Relaxed surfaces of ZrCuSn (Pnma)

Miller indices refer to the conventional cell with roughly a = 6.7 Å, b = 4.3 Å, c = 7.7 Å. A slab's termination, or an adsorbate's site, needn't be the most stable one. Unless it was free, the lattice is the bulk crystal's, which may come from another functional.

A (010) slab (8 Cu, 8 Sn and 8 Zr atoms), relaxed in RPBE:
24
Lattice="6.7199 0 0 0 7.8341 0 0 0 21.6403" pbc="T T F"
Sn 1.839 0.538 7.229
Sn 5.199 3.379 7.229
Cu 4.642 0.639 7.475
Cu 1.282 3.278 7.475
Zr 3.375 5.74 7.696
Zr 0.015 6.011 7.696
Zr 0.013 1.736 9.506
Zr 3.373 2.181 9.506
Cu 5.423 4.534 9.658
Cu 2.063 7.217 9.658
Sn 1.555 4.611 9.805
Sn 4.915 7.14 9.805
Sn 1.805 0.694 11.836
Sn 5.165 3.223 11.836
Cu 4.657 0.617 11.982
Cu 1.297 3.3 11.982
Zr 3.347 5.653 12.134
Zr 6.707 6.098 12.134
Zr 6.705 1.823 13.944
Zr 3.345 2.094 13.944
Cu 5.438 4.556 14.165
Cu 2.078 7.195 14.165
Sn 1.521 4.455 14.411
Sn 4.881 7.296 14.411
